Relaxed structures from a DFT study of In on Mo's site at the 1/2⟨111⟩ 71° mixed dislocation in Mo (Im-3m)

They can include metastable forms and reference structures, such as a clean host or a free molecule. Learned potentials proposed many of the starting structures, and made any amorphous part.

The defect in the dipole's cell (InMo608), relaxed in PBEsol with the first 414 atoms held:
609
Lattice="37.2058 0 -0.4518 1.2365 31.0146 0.4354 0 0 8.1315" pbc="T T T"
Mo 25.064 1.937 -0.149
Mo 32.927 1.933 -0.083
Mo 28.993 4.07 -0.117
Mo 36.82 4.25 -0.085
Mo 21.181 4.267 -0.144
Mo 25.13 6.333 -0.12
Mo 32.86 6.316 -0.112
Mo 17.371 6.608 -0.111
Mo 28.992 8.49 -0.117
Mo 36.648 8.634 -0.127
Mo 21.357 8.67 -0.1
Mo 32.789 10.741 -0.128
Mo 25.204 10.775 -0.101
Mo 21.506 13.174 -0.055
Mo 13.905 9.036 0.001
Mo 17.725 11.089 -0.047
Mo 14.124 13.567 0.037
Mo 17.855 15.637 0.018
Mo 10.41 11.468 0.111
Mo 10.399 15.875 0.106
Mo 6.924 9.01 0.228
Mo 6.688 13.537 0.182
Mo 22.271 30.952 0.219
Mo 3.434 6.584 0.337
Mo 3.089 11.046 0.273
Mo 3.693 2.279 0.429
Mo 7.634 4.643 0.438
Mo 38.205 30.953 0.424
Mo 7.77 0.3 0.521
Mo 15.705 0.194 0.643
Mo 11.747 2.535 0.604
Mo 19.779 2.158 0.719
Mo 15.888 4.507 0.737
Mo 11.963 6.821 0.708
Mo 27.685 1.873 0.775
Mo 35.569 2.031 0.842
Mo 31.592 4.093 0.797
Mo 23.794 4.17 0.767
Mo 27.705 6.286 0.785
Mo 35.445 6.386 0.794
Mo 19.969 6.503 0.786
Mo 31.546 8.502 0.784
Mo 23.896 8.584 0.795
Mo 16.336 8.886 0.841
Mo 27.727 10.72 0.792
Mo 35.31 10.815 0.764
Mo 20.198 10.967 0.831
Mo 23.987 13.062 0.827
Mo 16.582 13.432 0.902
Mo 20.321 15.509 0.894
Mo 5.072 28.987 0.946
Mo 9.275 9.206 1.041
Mo 12.848 11.391 0.952
Mo 9.16 13.642 1.036
Mo 12.898 15.846 0.98
Mo 16.654 17.957 0.961
Mo 9.136 18.08 1.014
Mo 20.443 20.052 0.958
Mo 5.331 20.204 1.024
Mo 12.914 20.298 0.997
Mo 16.745 22.435 0.993
Mo 9.094 22.517 1.004
Mo 20.672 24.516 1.003
Mo 5.196 24.632 0.994
Mo 12.935 24.733 1.003
Mo 16.847 26.849 1.021
Mo 9.049 26.926 0.991
Mo 12.955 29.146 1.013
Mo 5.542 11.198 1.137
Mo 5.418 15.718 1.07
Mo 20.862 28.861 1.069
Mo 24.936 30.825 1.146
Mo 6.079 6.699 1.244
Mo 1.978 8.735 1.219
Mo 1.771 13.242 1.159
Mo 2.253 4.361 1.279
Mo 2.436 0.066 1.365
Mo 6.379 2.417 1.367
Mo 10.411 0.344 1.469
Mo 10.405 4.759 1.465
Mo 18.37 0.067 1.57
Mo 22.428 2.039 1.639
Mo 14.434 2.425 1.569
Mo 30.302 1.872 1.702
Mo 26.396 4.1 1.68
Mo 34.199 4.157 1.712
Mo 18.549 4.379 1.656
Mo 30.28 6.28 1.691
Mo 22.553 6.41 1.687
Mo 14.726 6.717 1.691
Mo 26.442 8.519 1.693
Mo 34.1 8.553 1.686
Mo 18.83 8.77 1.719
Mo 30.258 10.707 1.687
Mo 22.694 10.862 1.719
Mo 15.277 11.234 1.798
Mo 19.039 13.299 1.776
Mo 19.135 17.845 1.843
Mo 11.562 9.219 1.891
Mo 11.65 13.653 1.893
Mo 7.902 15.827 1.942
Mo 15.384 15.757 1.855
Mo 11.649 18.09 1.903
Mo 15.437 20.244 1.889
Mo 7.852 20.278 1.916
Mo 19.283 22.349 1.888
Mo 11.648 22.529 1.905
Mo 7.78 24.703 1.9
Mo 15.511 24.686 1.909
Mo 19.46 26.752 1.932
Mo 11.648 26.949 1.905
Mo 7.714 29.086 1.871
Mo 15.577 29.082 1.937
Mo 7.973 11.368 1.982
Mo 4.231 13.387 2.03
Mo 0.83 6.478 2.149
Mo 4.482 8.855 2.097
Mo 0.609 10.919 2.105
Mo 1.02 2.149 2.216
Mo 4.919 4.491 2.198
Mo 8.834 6.815 2.218
Mo 5.109 0.192 2.293
Mo 9.07 2.532 2.331
Mo 13.05 0.301 2.416
Mo 17.114 2.289 2.507
Mo 13.177 4.653 2.495
Mo 25.064 1.937 2.562
Mo 32.927 1.933 2.628
Mo 28.993 4.07 2.593
Mo 36.82 4.25 2.625
Mo 21.181 4.267 2.567
Mo 25.13 6.333 2.59
Mo 32.86 6.316 2.599
Mo 17.371 6.608 2.6
Mo 28.992 8.49 2.594
Mo 36.648 8.634 2.584
Mo 21.357 8.67 2.61
Mo 32.789 10.741 2.583
Mo 25.204 10.775 2.61
Mo 13.905 9.036 2.712
Mo 17.725 11.089 2.663
Mo 21.506 13.174 2.656
Mo 14.124 13.567 2.748
Mo 17.855 15.637 2.729
Mo 10.41 11.467 2.822
Mo 10.399 15.875 2.816
Mo 6.629 18.014 2.839
Mo 14.158 18.044 2.789
Mo 17.947 20.157 2.78
Mo 10.383 20.311 2.812
Mo 6.541 22.465 2.813
Mo 14.199 22.5 2.805
Mo 18.088 24.609 2.811
Mo 10.36 24.739 2.807
Mo 6.441 26.862 2.786
Mo 14.244 26.919 2.819
Mo 10.339 29.147 2.796
Mo 6.924 9.01 2.939
Mo 6.688 13.537 2.893
Mo 18.212 28.98 2.86
Mo 22.271 30.952 2.93
Mo 3.434 6.584 3.047
Mo 3.089 11.046 2.983
Mo 3.693 2.279 3.139
Mo 7.634 4.643 3.148
Mo 38.205 30.953 3.135
Mo 7.77 0.3 3.232
Mo 11.747 2.535 3.315
Mo 15.705 0.194 3.353
Mo 19.779 2.158 3.43
Mo 15.888 4.507 3.448
Mo 11.963 6.821 3.419
Mo 27.685 1.873 3.485
Mo 31.592 4.093 3.508
Mo 23.794 4.17 3.477
Mo 27.705 6.286 3.495
Mo 35.445 6.386 3.505
Mo 19.969 6.503 3.497
Mo 31.546 8.502 3.495
Mo 23.896 8.584 3.505
Mo 27.727 10.72 3.502
Mo 35.31 10.815 3.475
Mo 20.198 10.967 3.542
Mo 23.987 13.062 3.537
Mo 35.569 2.031 3.553
Mo 16.336 8.886 3.552
Mo 16.582 13.432 3.612
Mo 20.321 15.509 3.605
Mo 12.848 11.391 3.662
Mo 9.16 13.642 3.746
Mo 12.898 15.846 3.691
Mo 16.654 17.957 3.672
Mo 9.136 18.08 3.725
Mo 20.443 20.052 3.668
Mo 5.331 20.204 3.735
Mo 12.914 20.298 3.707
Mo 16.745 22.435 3.704
Mo 9.094 22.517 3.714
Mo 20.672 24.516 3.713
Mo 5.196 24.632 3.704
Mo 12.935 24.733 3.714
Mo 16.847 26.849 3.732
Mo 9.049 26.926 3.701
Mo 5.072 28.987 3.657
Mo 12.955 29.146 3.724
Mo 9.274 9.205 3.752
Mo 5.542 11.198 3.848
Mo 5.418 15.718 3.78
Mo 20.862 28.861 3.78
Mo 1.978 8.735 3.929
Mo 1.771 13.242 3.869
Mo 24.936 30.825 3.857
Mo 2.253 4.361 3.99
Mo 6.079 6.699 3.954
Mo 2.436 0.066 4.075
Mo 6.379 2.417 4.078
Mo 10.411 0.344 4.179
Mo 10.405 4.759 4.176
Mo 18.37 0.067 4.28
Mo 22.428 2.039 4.349
Mo 14.434 2.425 4.279
Mo 30.302 1.872 4.413
Mo 26.396 4.1 4.39
Mo 34.199 4.157 4.423
Mo 18.549 4.379 4.367
Mo 30.28 6.28 4.402
Mo 22.553 6.41 4.398
Mo 14.726 6.717 4.402
Mo 26.442 8.519 4.404
Mo 34.1 8.553 4.396
Mo 18.83 8.77 4.429
Mo 30.258 10.707 4.397
Mo 22.694 10.862 4.429
Mo 15.277 11.234 4.509
Mo 19.039 13.299 4.487
Mo 11.562 9.219 4.602
Mo 11.65 13.653 4.603
Mo 15.384 15.757 4.565
Mo 19.135 17.845 4.553
Mo 11.649 18.09 4.613
Mo 15.437 20.244 4.6
Mo 7.852 20.278 4.627
Mo 19.283 22.349 4.599
Mo 11.648 22.529 4.616
Mo 7.78 24.703 4.61
Mo 15.511 24.686 4.619
Mo 19.46 26.752 4.642
Mo 11.648 26.949 4.616
Mo 7.714 29.086 4.581
Mo 15.577 29.082 4.647
Mo 7.973 11.368 4.693
Mo 4.231 13.387 4.741
Mo 7.902 15.827 4.653
Mo 4.482 8.855 4.808
Mo 0.609 10.919 4.816
Mo 1.02 2.149 4.926
Mo 4.919 4.491 4.909
Mo 0.83 6.478 4.86
Mo 8.834 6.815 4.928
Mo 5.109 0.192 5.004
Mo 9.07 2.532 5.041
Mo 13.05 0.301 5.126
Mo 17.114 2.289 5.218
Mo 13.177 4.653 5.205
Mo 25.064 1.937 5.272
Mo 32.927 1.933 5.338
Mo 28.993 4.07 5.304
Mo 36.82 4.25 5.336
Mo 21.181 4.267 5.277
Mo 25.13 6.333 5.301
Mo 32.86 6.316 5.309
Mo 17.371 6.608 5.31
Mo 28.992 8.49 5.304
Mo 36.648 8.634 5.294
Mo 21.357 8.67 5.321
Mo 32.788 10.741 5.293
Mo 25.204 10.775 5.32
Mo 13.905 9.036 5.422
Mo 17.725 11.089 5.374
Mo 21.506 13.174 5.366
Mo 17.855 15.637 5.439
Mo 10.41 11.467 5.532
Mo 14.124 13.567 5.459
Mo 10.399 15.875 5.527
Mo 14.158 18.044 5.5
Mo 17.947 20.157 5.49
Mo 10.383 20.311 5.522
Mo 6.541 22.465 5.524
Mo 14.199 22.5 5.516
Mo 18.088 24.609 5.522
Mo 10.36 24.739 5.518
Mo 6.441 26.862 5.497
Mo 14.244 26.919 5.529
Mo 10.339 29.147 5.507
Mo 6.924 9.01 5.649
Mo 6.688 13.537 5.603
Mo 6.629 18.014 5.55
Mo 18.212 28.98 5.57
Mo 22.271 30.952 5.64
Mo 3.089 11.046 5.694
Mo 3.693 2.279 5.85
Mo 3.434 6.584 5.758
Mo 38.205 30.953 5.845
Mo 7.77 0.3 5.942
Mo 7.634 4.642 5.859
Mo 11.747 2.535 6.025
Mo 15.705 0.194 6.064
Mo 19.779 2.158 6.14
Mo 11.963 6.821 6.129
Mo 27.685 1.873 6.196
Mo 31.592 4.093 6.218
Mo 23.794 4.17 6.188
Mo 15.888 4.507 6.158
Mo 27.705 6.286 6.206
Mo 35.445 6.386 6.215
Mo 19.969 6.503 6.207
Mo 31.546 8.502 6.205
Mo 23.896 8.584 6.216
Mo 27.727 10.72 6.213
Mo 35.31 10.815 6.185
Mo 23.987 13.062 6.248
Mo 35.569 2.031 6.263
Mo 16.336 8.886 6.262
Mo 20.198 10.967 6.252
Mo 16.582 13.432 6.323
Mo 20.321 15.509 6.315
Mo 12.848 11.39 6.373
Mo 12.898 15.846 6.401
Mo 16.654 17.957 6.382
Mo 9.136 18.08 6.435
Mo 20.443 20.052 6.379
Mo 5.331 20.204 6.445
Mo 12.914 20.298 6.418
Mo 16.745 22.435 6.415
Mo 9.094 22.517 6.425
Mo 20.672 24.516 6.424
Mo 5.196 24.632 6.415
Mo 12.935 24.733 6.424
Mo 16.847 26.849 6.442
Mo 9.049 26.926 6.412
Mo 5.072 28.987 6.367
Mo 12.955 29.146 6.434
Mo 9.274 9.206 6.463
Mo 9.16 13.642 6.457
Mo 5.418 15.718 6.491
Mo 20.862 28.861 6.49
Mo 1.978 8.735 6.64
Mo 5.542 11.198 6.558
Mo 1.771 13.242 6.58
Mo 24.936 30.826 6.567
Mo 2.253 4.361 6.7
Mo 6.079 6.699 6.665
Mo 2.436 0.066 6.786
Mo 6.379 2.417 6.789
Mo 10.411 0.344 6.89
Mo 10.405 4.758 6.887
Mo 18.37 0.067 6.991
Mo 14.434 2.425 6.99
Mo 30.302 1.872 7.124
Mo 22.428 2.039 7.06
Mo 26.396 4.1 7.101
Mo 34.199 4.157 7.134
Mo 18.549 4.379 7.078
Mo 30.28 6.28 7.113
Mo 22.553 6.41 7.109
Mo 14.726 6.717 7.113
Mo 26.442 8.519 7.115
Mo 34.1 8.553 7.107
Mo 18.83 8.77 7.14
Mo 30.258 10.707 7.108
Mo 22.694 10.862 7.14
Mo 15.277 11.234 7.22
Mo 19.039 13.299 7.198
Mo 11.562 9.219 7.313
Mo 11.65 13.653 7.314
Mo 15.384 15.757 7.276
Mo 19.135 17.845 7.264
Mo 11.649 18.09 7.324
Mo 15.437 20.244 7.311
Mo 7.852 20.278 7.338
Mo 19.283 22.349 7.31
Mo 11.648 22.529 7.327
Mo 7.78 24.703 7.321
Mo 15.511 24.686 7.33
Mo 11.648 26.949 7.327
Mo 7.714 29.086 7.292
Mo 7.973 11.368 7.404
Mo 7.902 15.827 7.364
Mo 19.46 26.752 7.353
Mo 15.577 29.082 7.358
Mo 4.482 8.855 7.519
Mo 0.609 10.919 7.527
Mo 4.231 13.387 7.452
Mo 1.02 2.149 7.637
Mo 4.919 4.491 7.62
Mo 0.83 6.478 7.571
Mo 8.834 6.815 7.639
Mo 5.109 0.192 7.715
Mo 13.05 0.301 7.837
Mo 9.07 2.532 7.752
Mo 17.114 2.289 7.929
Mo 13.177 4.653 7.916
Mo 14.158 18.044 8.211
Mo 17.947 20.157 8.201
Mo 10.383 20.311 8.233
Mo 6.541 22.465 8.235
Mo 14.199 22.5 8.227
Mo 18.088 24.609 8.233
Mo 10.36 24.739 8.229
Mo 6.441 26.862 8.208
Mo 14.244 26.919 8.24
Mo 10.339 29.147 8.218
Mo 6.629 18.014 8.261
Mo 18.212 28.98 8.281
Mo 36.504 13.107 -0.168
Mo 32.739 15.191 -0.152
Mo 28.991 12.928 -0.114
Mo 25.257 15.26 -0.068
Mo 21.602 17.718 0.011
Mo 25.357 19.78 -0.013
Mo 21.806 22.248 0.07
Mo 25.912 24.303 0.093
Mo 22.091 26.64 0.132
Mo 2.951 15.58 0.202
Mo 26.203 28.597 0.218
Mo 30.224 26.277 0.317
Mo 30.23 30.679 0.319
Mo 34.266 28.604 0.422
Mo 34.562 24.314 0.548
Mo 35.221 15.3 0.721
Mo 35.114 19.805 0.666
Mo 31.505 12.938 0.774
Mo 27.744 15.174 0.808
Mo 31.48 17.367 0.755
Mo 27.785 19.628 0.824
In 31.372 21.91 0.779
Mo 24.059 17.583 0.885
Mo 24.302 22.131 0.944
Mo 1.462 22.282 1.026
Mo 24.75 26.513 1.049
Mo 1.183 26.657 0.963
Mo 1.667 17.773 1.086
Mo 28.639 24.22 1.088
Mo 28.89 28.488 1.181
Mo 33.009 26.375 1.348
Mo 32.872 30.721 1.267
Mo 36.951 28.739 1.36
Mo 37.56 19.966 1.523
Mo 37.211 24.434 1.457
Mo 37.693 15.433 1.591
Mo 33.955 17.473 1.619
Mo 33.837 21.971 1.633
Mo 26.481 12.973 1.709
Mo 34.012 13.004 1.66
Mo 30.241 15.143 1.682
Mo 26.52 17.453 1.747
Mo 30.217 19.526 1.684
Mo 22.786 15.381 1.769
Mo 22.914 19.928 1.833
Mo 26.734 21.984 1.789
Mo 3.999 22.384 1.916
Mo 23.269 24.41 1.897
Mo 3.822 26.769 1.875
Mo 4.139 17.907 1.961
Mo 27.455 26.373 2.005
Mo 23.525 28.731 1.991
Mo 27.59 30.72 2.082
Mo 31.572 28.49 2.164
Mo 35.534 30.827 2.205
Mo 31.806 24.211 2.291
Mo 35.72 26.525 2.303
Mo 36.199 22.153 2.424
Mo 36.503 13.11 2.541
Mo 36.413 17.624 2.477
Mo 32.665 19.656 2.517
Mo 28.991 12.927 2.596
Mo 32.739 15.191 2.56
Mo 25.257 15.261 2.642
Mo 28.993 17.361 2.605
Mo 29.101 21.812 2.579
Mo 21.601 17.718 2.721
Mo 25.363 19.784 2.698
Mo 2.417 28.869 2.735
Mo 2.833 20.097 2.85
Mo 21.809 22.249 2.779
Mo 25.91 24.304 2.806
Mo 2.608 24.541 2.804
Mo 22.092 26.64 2.842
Mo 2.952 15.579 2.912
Mo 26.205 28.595 2.93
Mo 30.23 26.269 3.022
Mo 30.229 30.678 3.028
Mo 34.267 28.605 3.129
Mo 34.561 24.322 3.262
Mo 35.223 15.297 3.433
Mo 35.113 19.8 3.382
Mo 31.505 12.94 3.486
Mo 27.741 15.168 3.52
Mo 31.481 17.368 3.47
Mo 27.792 19.63 3.54
Mo 31.388 21.811 3.517
Mo 24.06 17.584 3.594
Mo 24.299 22.13 3.652
Mo 1.473 22.282 3.743
Mo 1.184 26.656 3.674
Mo 1.666 17.773 3.799
Mo 28.68 24.205 3.788
Mo 24.75 26.513 3.76
Mo 28.891 28.492 3.892
Mo 32.871 30.722 3.976
Mo 33.009 26.39 4.052
Mo 36.952 28.74 4.069
Mo 37.558 19.968 4.234
Mo 37.208 24.435 4.168
Mo 37.695 15.434 4.301
Mo 33.949 17.485 4.321
Mo 33.736 21.996 4.305
Mo 26.483 12.975 4.42
Mo 34.011 13.001 4.369
Mo 30.24 15.144 4.39
Mo 30.23 19.546 4.389
Mo 22.786 15.381 4.479
Mo 26.52 17.447 4.455
Mo 22.911 19.925 4.542
Mo 26.744 21.983 4.48
Mo 3.992 22.383 4.628
Mo 23.268 24.413 4.606
Mo 3.821 26.769 4.584
Mo 4.139 17.906 4.671
Mo 27.466 26.366 4.713
Mo 23.526 28.731 4.702
Mo 27.59 30.72 4.793
Mo 31.57 28.496 4.875
Mo 35.533 30.826 4.917
Mo 31.796 24.247 4.954
Mo 35.722 26.527 5.014
Mo 36.156 22.158 5.133
Mo 36.409 17.623 5.191
Mo 32.672 19.639 5.235
Mo 28.992 12.926 5.308
Mo 36.503 13.109 5.252
Mo 32.741 15.191 5.273
Mo 28.996 17.373 5.319
Mo 29.071 21.783 5.295
Mo 25.255 15.259 5.354
Mo 21.602 17.719 5.432
Mo 25.36 19.781 5.404
Mo 2.415 28.869 5.446
Mo 21.807 22.247 5.489
Mo 25.915 24.301 5.513
Mo 2.607 24.543 5.518
Mo 2.951 15.579 5.624
Mo 2.833 20.096 5.564
Mo 22.092 26.64 5.552
Mo 26.206 28.595 5.639
Mo 30.226 26.281 5.733
Mo 30.23 30.678 5.74
Mo 34.27 28.61 5.84
Mo 34.562 24.322 5.969
Mo 35.224 15.293 6.14
Mo 35.106 19.813 6.082
Mo 31.504 12.94 6.195
Mo 27.743 15.173 6.227
Mo 31.476 17.371 6.175
Mo 27.786 19.617 6.247
Mo 31.357 21.845 6.153
Mo 24.059 17.583 6.304
Mo 24.287 22.132 6.355
Mo 1.462 22.282 6.45
Mo 1.183 26.657 6.384
Mo 1.666 17.772 6.507
Mo 28.695 24.193 6.502
Mo 24.752 26.511 6.471
Mo 28.888 28.49 6.603
Mo 32.874 30.723 6.688
Mo 33.02 26.399 6.763
Mo 36.951 28.739 6.781
Mo 37.555 19.969 6.943
Mo 37.204 24.433 6.878
Mo 37.692 15.434 7.013
Mo 33.953 17.476 7.036
Mo 33.699 21.998 7.009
Mo 26.482 12.975 7.131
Mo 34.012 13.002 7.082
Mo 30.241 15.144 7.103
Mo 30.241 19.57 7.104
Mo 22.785 15.38 7.19
Mo 26.516 17.448 7.167
Mo 26.688 21.969 7.181
Mo 22.91 19.926 7.254
Mo 3.996 22.384 7.339
Mo 23.266 24.413 7.319
Mo 3.822 26.769 7.296
Mo 4.14 17.906 7.383
Mo 27.46 26.371 7.418
Mo 23.526 28.731 7.412
Mo 27.589 30.72 7.504
Mo 31.775 24.287 7.6
Mo 31.571 28.493 7.587
Mo 35.535 30.829 7.628
Mo 35.721 26.524 7.726
Mo 36.167 22.16 7.83
Mo 36.411 17.626 7.897
Mo 32.687 19.62 7.934
Mo 28.989 17.364 8.022
Mo 28.966 21.786 7.974
Mo 2.607 24.54 8.226
Mo 2.416 28.869 8.157
Mo 2.829 20.098 8.271
